Relaxed structures from a DFT study of Cl on O's site in amorphous InGaZnO4

They can include metastable forms and reference structures, such as a clean host or a free molecule. Learned potentials proposed many of the starting structures, and made any amorphous part.

A periodic cell (ClGa24In24O95Zn24, charge +1), relaxed in r2SCAN:
168
Lattice="12.9229 0 0 0 12.9229 0 0 0 12.9229" pbc="T T T"
Ga 11.224 1.869 0.017
O 5.801 0.695 0.111
O 9.699 2.853 0.118
O 8.491 8.292 0.07
Ga 6.989 4.987 0.233
Ga 11.986 11.438 0.512
O 8.809 5.452 0.641
O 10.723 0.02 0.665
In 3.811 0.467 0.737
O 1.583 3.947 0.661
O 11.055 9.941 0.795
Ga 9.637 7.058 0.984
O 6.431 10.448 0.977
Ga 3.361 4.142 1.214
In 6.768 8.402 1.247
O 4.684 8.152 1.308
O 3.466 11.115 1.339
O 8.011 12.838 1.433
O 0.321 11.96 1.643
O 12.065 2.254 1.679
O 6.901 3.75 1.689
Ga 1.788 6.93 1.848
Ga 0.306 0.855 1.943
Zn 6.608 1.151 1.858
In 9.174 3.811 1.939
In 12.82 4.336 1.927
O 2.149 0.918 2.072
Ga 5.21 11.081 2.138
O 3.236 5.834 2.167
Ga 9.609 12.864 2.222
Zn 2.103 11.745 2.532
O 5.022 12.852 2.522
O 10.363 7.602 2.558
O 2.242 8.521 2.692
Zn 10.88 9.48 2.673
O 3.706 3.308 2.837
O 0.371 6.259 2.805
O 7.229 7.178 2.785
O 10.958 4.438 2.92
Ga 4.063 8.417 2.985
O 10.354 11.502 3.229
O 9.58 1.501 3.291
O 4.948 9.952 3.534
Ga 6.734 3.686 3.597
O 6.547 1.83 3.712
O 12.735 0.788 3.765
O 0.5 3.455 3.84
Zn 3.89 5.081 3.824
Zn 11.089 6.283 3.78
In 2.203 2.287 3.92
In 11.408 2.43 3.888
O 8.482 4.241 3.891
O 12.261 9.732 4.086
Zn 1.31 9.343 4.193
Ga 6.363 6.692 4.278
O 1.635 11.262 4.264
Zn 5.116 0.613 4.376
O 5.724 4.953 4.374
O 4.603 7.408 4.407
In 12.414 11.861 4.565
Zn 0.982 6.278 4.728
O 8.036 9.811 4.691
Zn 8.191 1.317 4.761
Zn 9.246 11.285 4.833
O 3.321 0.978 4.923
Zn 6.089 10.203 5.064
O 2.745 5.498 5.365
O 12.204 5.683 5.439
O 10.306 7.592 5.4
Zn 9.239 3.997 5.645
O 1.533 7.982 5.572
Ga 8.62 8.351 5.638
O 5.128 12.008 5.606
Zn 11.619 8.948 5.694
O 7.196 7.187 5.834
O 11.045 2.965 5.88
Zn 12.88 3.906 5.921
Zn 3.405 7.369 5.909
In 2.784 12.183 5.939
O 8.168 12.6 5.861
O 7.823 2.735 6.019
O 10.859 11.706 6.051
O 1.781 3.006 6.263
O 0.675 12.735 6.396
Ga 2.928 4.367 6.805
Zn 10.962 6.242 6.82
O 2.553 10.35 6.832
O 5.951 9.834 6.973
Zn 6.493 12.02 6.953
O 4.587 3.749 7.312
Zn 1.273 9.016 7.265
O 12.324 9.584 7.339
O 9.687 4.846 7.405
O 8.694 8.777 7.455
Zn 4.163 9.864 7.639
In 9.408 12.43 7.61
In 1.047 1.575 7.68
Ga 7.679 2.214 7.721
O 4.152 7.725 7.683
In 12.37 11.689 7.732
O 2.963 0.568 7.842
In 6.62 8.041 7.798
O 6.291 1.007 7.961
O 12.832 3.542 8.035
In 10.872 2.843 8.148
O 9.295 1.482 8.23
In 4.447 1.948 8.346
O 2.332 5.358 8.263
O 11.332 7.184 8.414
O 12.064 0.916 8.451
Zn 5.79 4.622 8.648
In 10.399 9.101 8.611
O 6.927 6.191 8.745
O 7.604 11.781 8.65
O 7.522 3.594 8.937
Ga 8.568 5.164 8.858
Ga 2.994 6.979 8.912
O 10.573 11.243 8.86
O 1.46 8.029 8.983
Zn 0.809 4.639 9.261
O 4.029 10.806 9.334
O 0.82 11.738 9.491
Ga 12.708 7.501 9.575
In 2.888 12.522 9.814
Ga 6.497 12.906 9.755
O 6.367 8.774 9.891
O 1.589 1.473 10.017
O 4.726 3.519 10.006
O 10.304 3.756 10.04
O 4.757 0.753 10.098
Zn 7.968 10.486 10.088
O 9.06 8.898 10.271
In 12.606 0.501 10.433
O 11.861 8.956 10.367
O 12.823 5.924 10.518
O 8.98 5.968 10.46
O 3.813 6.487 10.486
Ga 5.164 10.03 10.521
Zn 0.136 10.378 10.579
O 7.447 1.15 10.811
O 1.889 4.3 10.948
Ga 3.726 4.694 10.95
In 8.78 2.703 11.031
In 7.62 7.428 10.987
O 6.327 11.406 10.985
O 10.535 1.166 11.131
In 10.778 5.397 11.395
In 5.629 2.201 11.586
O 11.834 11.671 11.579
Ga 10.062 12.458 11.743
O 7.057 3.74 11.813
O 4.08 9.25 11.792
O 8.897 11.153 11.808
In 1.749 2.415 11.936
O 2.897 12.25 11.936
In 10.26 9.151 11.969
Ga 0.868 5.401 12.18
O 0.035 1.358 12.358
O 6.344 6.677 12.525
In 4.108 7.134 12.54
O 10.862 7.177 12.502
Cl 1.041 9.581 12.602
Ga 3.06 10.54 12.57
O 3.658 2.365 12.718
O 4.287 4.944 12.704
O 12.195 4.648 12.775
Zn 7.17 11.92 12.799
O 1.856 6.787 12.906

A periodic cell (ClGa24In24O95Zn24, charge +1), relaxed in HSE06:
168
Lattice="12.9229 0 0 0 12.9229 0 0 0 12.9229" pbc="T T T"
Ga 11.224 1.862 0.021
O 5.784 0.708 0.109
O 9.703 2.847 0.139
O 8.487 8.296 0.072
Ga 7.003 4.99 0.223
Ga 12.001 11.434 0.502
O 8.816 5.464 0.638
O 10.737 0.009 0.672
In 3.804 0.469 0.727
O 1.575 3.954 0.66
O 11.083 9.932 0.77
Ga 9.646 7.068 0.972
O 6.431 10.44 0.996
Ga 3.341 4.168 1.22
O 4.698 8.126 1.303
In 6.772 8.402 1.25
O 3.464 11.117 1.332
O 8.025 12.846 1.405
O 0.357 11.972 1.59
O 12.078 2.241 1.67
O 6.923 3.777 1.686
Ga 1.779 6.926 1.85
Zn 6.607 1.126 1.856
In 9.182 3.838 1.929
In 12.823 4.316 1.926
Ga 0.304 0.844 1.965
O 2.148 0.922 2.082
Ga 5.196 11.07 2.139
O 3.228 5.842 2.177
Ga 9.609 12.846 2.219
O 10.385 7.6 2.539
Zn 2.106 11.754 2.534
O 5.015 12.842 2.511
O 2.246 8.512 2.687
Zn 10.871 9.493 2.664
O 3.694 3.325 2.833
O 0.378 6.234 2.81
O 7.236 7.215 2.8
O 10.969 4.418 2.912
Ga 4.066 8.398 2.974
O 10.306 11.456 3.205
O 9.59 1.455 3.31
O 4.943 9.935 3.526
Ga 6.751 3.681 3.584
O 12.672 0.743 3.75
O 6.541 1.829 3.702
O 0.496 3.402 3.828
Zn 3.906 5.092 3.83
Zn 11.122 6.279 3.758
In 2.222 2.291 3.905
In 11.396 2.412 3.882
O 8.503 4.2 3.884
O 12.265 9.752 4.089
Zn 1.311 9.346 4.181
Ga 6.37 6.699 4.279
O 1.641 11.27 4.269
Zn 5.102 0.606 4.366
O 5.749 4.957 4.35
O 4.601 7.392 4.398
In 12.436 11.852 4.611
Zn 0.988 6.279 4.744
O 8.031 9.814 4.722
Zn 8.187 1.32 4.76
Zn 9.242 11.29 4.834
O 3.305 0.975 4.922
Zn 6.077 10.194 5.07
O 2.749 5.484 5.375
O 12.208 5.676 5.44
O 10.308 7.606 5.401
O 1.54 7.99 5.567
Ga 8.621 8.351 5.646
O 5.13 12.007 5.606
Zn 9.245 3.972 5.656
Zn 11.621 8.963 5.695
O 7.194 7.196 5.834
O 11.045 2.95 5.871
Zn 12.863 3.886 5.92
Zn 3.408 7.361 5.908
In 2.781 12.189 5.949
O 8.175 12.602 5.872
O 7.817 2.729 6.025
O 10.863 11.714 6.053
O 1.762 3.004 6.287
O 0.673 12.732 6.413
Ga 2.911 4.359 6.818
Zn 10.954 6.249 6.815
O 2.567 10.365 6.835
Zn 6.499 12.032 6.95
O 5.947 9.825 6.984
O 4.561 3.733 7.33
Zn 1.28 9.03 7.261
O 12.334 9.607 7.334
O 9.692 4.843 7.417
O 8.702 8.762 7.464
In 9.408 12.439 7.607
In 1.044 1.57 7.694
Ga 7.679 2.215 7.725
O 4.128 7.727 7.688
Zn 4.161 9.859 7.664
In 12.363 11.696 7.746
In 6.637 8.05 7.803
O 2.961 0.577 7.851
O 6.289 1.014 7.966
O 12.814 3.53 8.052
O 9.303 1.488 8.208
In 10.865 2.85 8.167
O 2.325 5.358 8.269
In 4.449 1.941 8.354
O 11.343 7.213 8.395
O 12.069 0.916 8.463
Zn 5.782 4.616 8.645
In 10.398 9.106 8.613
O 6.918 6.192 8.716
O 7.61 11.798 8.655
Ga 8.547 5.171 8.848
O 10.562 11.239 8.837
O 7.514 3.603 8.92
Ga 2.981 6.979 8.916
O 1.451 8.027 8.979
Zn 0.799 4.644 9.261
O 4.026 10.805 9.359
O 0.818 11.749 9.491
Ga 12.702 7.513 9.572
In 2.89 12.525 9.817
Ga 6.502 12.913 9.759
O 6.378 8.769 9.902
O 1.595 1.469 10.018
O 4.717 3.522 10.021
O 4.76 0.752 10.092
O 10.293 3.746 10.067
Zn 7.98 10.5 10.09
O 9.068 8.906 10.275
In 12.611 0.511 10.432
O 8.977 5.978 10.443
O 11.86 8.967 10.362
O 12.811 5.934 10.512
O 3.793 6.486 10.492
Ga 5.176 10.028 10.527
Zn 0.139 10.386 10.583
O 7.435 1.175 10.8
O 1.876 4.306 10.955
Ga 3.713 4.696 10.957
In 7.637 7.439 10.997
O 6.337 11.406 10.982
O 10.519 1.161 11.148
In 8.782 2.699 11.066
In 10.777 5.402 11.381
In 5.623 2.2 11.583
O 11.847 11.69 11.576
O 7.058 3.727 11.822
O 4.098 9.255 11.804
O 8.913 11.153 11.808
Ga 10.076 12.455 11.761
In 1.747 2.425 11.925
O 2.909 12.248 11.933
In 10.262 9.151 11.963
Ga 0.857 5.412 12.181
O 0.02 1.404 12.315
O 6.354 6.669 12.51
In 4.113 7.134 12.533
O 10.84 7.181 12.473
Cl 1.056 9.574 12.586
Ga 3.066 10.542 12.565
O 3.641 2.355 12.704
O 4.266 4.953 12.707
O 12.187 4.686 12.787
Zn 7.172 11.9 12.804
O 1.852 6.786 12.913

A periodic cell (ClGa24In24O95Zn24, charge -1), relaxed in r2SCAN:
168
Lattice="12.9229 0 0 0 12.9229 0 0 0 12.9229" pbc="T T T"
O 5.784 0.646 0.09
O 9.72 2.883 0.076
O 8.493 8.293 0.081
Ga 6.955 4.985 0.217
O 10.63 0.122 0.631
O 1.609 4.009 0.649
O 8.785 5.429 0.628
Ga 11.772 11.489 0.644
In 3.712 0.41 0.684
O 6.332 10.429 0.88
Ga 9.61 7.025 0.966
Cl 0.334 9.01 1.043
O 10.638 10.126 0.965
O 3.257 10.985 1.114
Ga 3.349 4.271 1.267
O 4.698 8.099 1.347
In 6.771 8.427 1.256
O 0.267 11.97 1.612
O 7.948 12.768 1.551
O 12.095 2.235 1.666
O 6.891 3.765 1.683
Ga 0.382 0.842 1.944
Zn 6.504 1.068 1.852
O 2.127 1.256 1.853
In 9.167 3.793 1.95
In 12.843 4.356 1.921
Ga 1.732 7.089 1.865
Ga 4.974 10.972 1.951
Ga 9.572 0.117 2.213
O 3.161 5.93 2.252
Zn 1.756 10.776 2.271
O 4.886 12.754 2.433
O 10.398 7.451 2.545
Zn 11.307 9.131 2.532
O 3.749 3.392 2.844
O 0.37 6.284 2.837
O 7.246 7.22 2.809
O 10.973 4.415 2.909
O 2.324 8.543 2.948
Ga 4.14 8.323 3.052
O 9.521 1.738 3.194
O 10.477 11.93 3.352
O 4.962 9.937 3.453
Ga 6.723 3.686 3.575
O 6.504 1.814 3.68
O 12.878 0.872 3.792
In 2.202 2.297 3.812
Zn 11.15 6.23 3.818
In 11.455 2.45 3.859
O 0.533 3.534 3.85
O 8.451 4.331 3.889
Zn 3.914 5.124 3.855
O 12.287 9.744 4.098
O 1.614 11.247 4.136
Zn 5.058 0.555 4.272
Ga 6.459 6.675 4.325
O 5.749 4.962 4.39
O 4.708 7.416 4.52
Zn 1.354 9.354 4.522
In 12.423 11.913 4.51
Zn 8.173 1.357 4.723
Zn 0.997 6.255 4.743
O 8.045 9.846 4.715
Zn 9.255 11.308 4.7
O 3.303 1.011 4.881
Zn 6.077 10.22 4.989
O 2.766 5.486 5.388
O 12.188 5.697 5.473
O 10.354 7.737 5.477
Zn 9.255 4.051 5.626
O 5.126 12.004 5.552
O 1.551 7.886 5.722
Ga 8.647 8.418 5.709
Zn 11.43 9.319 5.762
In 2.741 12.183 5.827
O 8.214 12.631 5.802
O 11.048 2.958 5.859
Zn 12.873 3.915 5.948
O 7.281 7.186 5.88
O 7.838 2.774 5.986
Zn 3.44 7.335 5.962
O 10.873 11.437 6.056
O 1.768 3.004 6.294
O 0.646 12.685 6.372
O 2.551 10.303 6.692
Ga 2.927 4.35 6.821
Zn 11.007 6.38 6.868
O 5.948 9.829 6.912
Zn 6.506 12.032 6.889
O 4.601 3.747 7.304
O 9.715 4.921 7.375
Zn 1.288 8.995 7.358
O 12.361 9.571 7.439
O 8.709 8.842 7.534
Zn 4.159 9.892 7.589
In 9.415 12.381 7.564
In 1.054 1.568 7.691
Ga 7.703 2.22 7.682
O 4.19 7.736 7.725
O 2.97 0.54 7.777
In 6.617 8.069 7.821
In 12.418 11.658 7.809
O 6.313 1.012 7.891
O 12.818 3.579 8.047
In 10.886 2.829 8.147
O 9.314 1.459 8.154
In 4.456 1.931 8.29
O 2.345 5.363 8.264
O 12.077 0.912 8.431
O 11.353 7.217 8.546
O 7.601 11.77 8.597
Zn 5.801 4.617 8.681
O 6.928 6.195 8.726
In 10.455 9.144 8.693
Ga 8.581 5.198 8.822
O 7.564 3.602 8.904
Ga 3.036 6.96 8.943
O 10.567 11.291 8.896
O 1.519 8.021 9.047
Zn 0.829 4.652 9.279
O 4.031 10.808 9.283
O 0.799 11.721 9.538
Ga 12.757 7.582 9.687
Ga 6.508 12.9 9.708
In 2.879 12.533 9.768
O 1.583 1.504 9.949
O 6.403 8.817 9.916
O 4.776 0.754 10.021
O 4.746 3.527 10
O 10.315 3.768 10.022
Zn 7.938 10.479 10.079
O 9.122 8.94 10.333
In 12.625 0.44 10.434
O 8.991 5.98 10.442
O 12.869 5.949 10.547
O 3.872 6.445 10.491
O 12.02 9.071 10.501
Ga 5.12 10.046 10.548
O 7.453 1.167 10.753
O 6.301 11.426 10.937
In 8.779 2.728 11.016
O 1.923 4.298 10.96
Ga 3.77 4.664 11.019
In 7.669 7.464 11.022
Zn 0.528 10.32 10.99
O 10.558 1.163 11.067
In 10.814 5.424 11.361
In 5.625 2.158 11.568
O 11.806 11.598 11.688
Ga 10.062 12.462 11.666
O 7.042 3.725 11.804
O 4.006 9.271 11.77
O 8.827 11.23 11.778
In 1.793 2.383 11.927
O 2.892 12.389 11.867
In 10.325 9.216 12.023
Ga 0.92 5.409 12.203
Ga 2.603 10.52 12.248
O 0.028 1.404 12.287
O 6.356 6.691 12.506
In 4.105 7.219 12.502
O 10.842 7.203 12.491
O 3.712 2.372 12.628
O 12.209 4.695 12.783
O 4.325 4.993 12.766
Zn 7.145 11.921 12.805
Ga 11.247 1.901 12.912
O 1.921 6.809 12.903

A periodic cell (ClGa24In24O95Zn24, charge -1), relaxed in HSE06:
168
Lattice="12.9229 0 0 0 12.9229 0 0 0 12.9229" pbc="T T T"
O 5.785 0.662 0.084
O 9.725 2.863 0.099
O 8.49 8.284 0.088
Ga 6.987 4.98 0.212
O 10.647 0.11 0.635
O 8.806 5.42 0.636
Ga 11.793 11.484 0.619
In 3.719 0.411 0.661
O 1.609 4.015 0.653
O 10.668 10.115 0.925
O 6.338 10.427 0.899
Ga 9.613 7.022 0.967
Cl 0.335 8.994 1.039
O 3.265 10.982 1.114
Ga 3.323 4.341 1.288
O 4.721 8.074 1.338
In 6.779 8.435 1.264
O 7.963 12.777 1.544
O 0.285 11.971 1.574
O 12.114 2.222 1.655
O 6.918 3.775 1.682
Zn 6.511 1.059 1.85
O 2.134 1.232 1.859
In 12.851 4.332 1.916
Ga 1.711 7.104 1.867
Ga 0.385 0.829 1.96
In 9.181 3.786 1.951
Ga 4.972 10.97 1.956
Ga 9.586 0.1 2.214
O 3.154 5.969 2.279
Zn 1.763 10.797 2.272
O 4.885 12.755 2.416
O 10.412 7.446 2.537
Zn 11.303 9.139 2.527
O 3.733 3.427 2.837
O 0.374 6.261 2.84
O 7.251 7.251 2.82
O 10.99 4.391 2.898
O 2.325 8.559 2.932
Ga 4.136 8.31 3.032
O 9.544 1.711 3.203
O 10.465 11.883 3.336
O 4.962 9.92 3.443
Ga 6.742 3.686 3.567
O 6.499 1.819 3.677
O 12.828 0.837 3.78
In 2.227 2.296 3.774
O 0.543 3.49 3.835
Zn 11.187 6.211 3.785
In 11.461 2.441 3.859
O 8.475 4.294 3.886
Zn 3.926 5.14 3.876
O 12.286 9.744 4.1
O 1.595 11.26 4.14
Zn 5.043 0.546 4.261
Ga 6.458 6.689 4.323
O 5.773 4.969 4.366
O 4.695 7.4 4.502
Zn 1.355 9.358 4.507
In 12.402 11.898 4.519
Zn 8.173 1.368 4.72
O 8.038 9.85 4.736
Zn 9.247 11.312 4.707
Zn 1.002 6.255 4.759
O 3.283 1.008 4.871
Zn 6.064 10.219 4.996
O 2.766 5.476 5.407
O 12.191 5.691 5.472
O 10.343 7.754 5.494
O 5.131 12.006 5.548
Zn 9.265 4.028 5.64
O 1.559 7.897 5.714
Ga 8.637 8.425 5.723
Zn 11.435 9.32 5.768
In 2.711 12.195 5.83
O 8.226 12.64 5.808
O 11.054 2.947 5.854
O 7.267 7.203 5.88
O 7.837 2.77 5.993
Zn 12.857 3.901 5.967
Zn 3.443 7.331 5.964
O 10.875 11.449 6.053
O 1.743 3.006 6.339
O 0.635 12.692 6.387
O 2.556 10.32 6.686
Ga 2.91 4.344 6.842
Zn 10.991 6.383 6.86
O 5.939 9.819 6.92
Zn 6.512 12.06 6.88
O 4.574 3.732 7.323
O 9.715 4.919 7.39
Zn 1.291 9.006 7.353
O 12.367 9.591 7.438
O 8.702 8.836 7.548
Zn 4.154 9.899 7.6
In 9.413 12.391 7.564
In 1.05 1.56 7.71
Ga 7.704 2.224 7.688
O 4.167 7.739 7.733
O 2.966 0.543 7.783
In 6.622 8.077 7.829
In 12.413 11.664 7.813
O 6.313 1.02 7.887
O 9.321 1.465 8.137
O 12.791 3.577 8.074
In 10.879 2.829 8.176
In 4.458 1.918 8.284
O 2.337 5.369 8.276
O 12.079 0.914 8.448
O 11.357 7.245 8.529
O 7.605 11.787 8.596
Zn 5.795 4.611 8.682
O 6.92 6.199 8.706
In 10.446 9.148 8.693
Ga 8.564 5.205 8.819
O 7.555 3.612 8.889
O 10.56 11.284 8.865
Ga 3.022 6.965 8.951
O 1.506 8.022 9.045
Zn 0.817 4.662 9.282
O 4.022 10.803 9.3
O 0.799 11.732 9.531
Ga 12.746 7.59 9.682
Ga 6.511 12.903 9.711
In 2.883 12.533 9.772
O 1.587 1.497 9.947
O 6.413 8.812 9.926
O 4.781 0.755 10.005
O 4.741 3.537 10.015
O 10.297 3.761 10.052
Zn 7.943 10.492 10.085
O 9.127 8.95 10.342
In 12.632 0.442 10.435
O 8.994 5.995 10.43
O 12.853 5.96 10.546
O 3.849 6.445 10.5
O 12.013 9.071 10.504
Ga 5.126 10.044 10.548
O 7.443 1.189 10.734
O 6.301 11.425 10.93
O 1.909 4.305 10.967
Ga 3.757 4.666 11.028
In 7.679 7.469 11.031
Zn 0.536 10.319 10.973
O 10.551 1.162 11.083
In 8.783 2.716 11.053
In 10.812 5.422 11.357
In 5.62 2.158 11.556
O 11.815 11.622 11.672
Ga 10.073 12.462 11.681
O 7.05 3.708 11.816
O 4.023 9.264 11.774
O 8.824 11.252 11.774
In 1.79 2.394 11.91
O 2.923 12.369 11.86
In 10.336 9.19 12.015
Ga 0.911 5.419 12.205
O 0.026 1.435 12.255
Ga 2.617 10.511 12.251
O 6.371 6.668 12.492
In 4.112 7.219 12.496
O 10.827 7.191 12.482
O 3.699 2.338 12.579
O 12.208 4.715 12.789
O 4.298 5 12.771
Zn 7.148 11.916 12.812
Ga 11.254 1.888 12.915
O 1.922 6.8 12.916
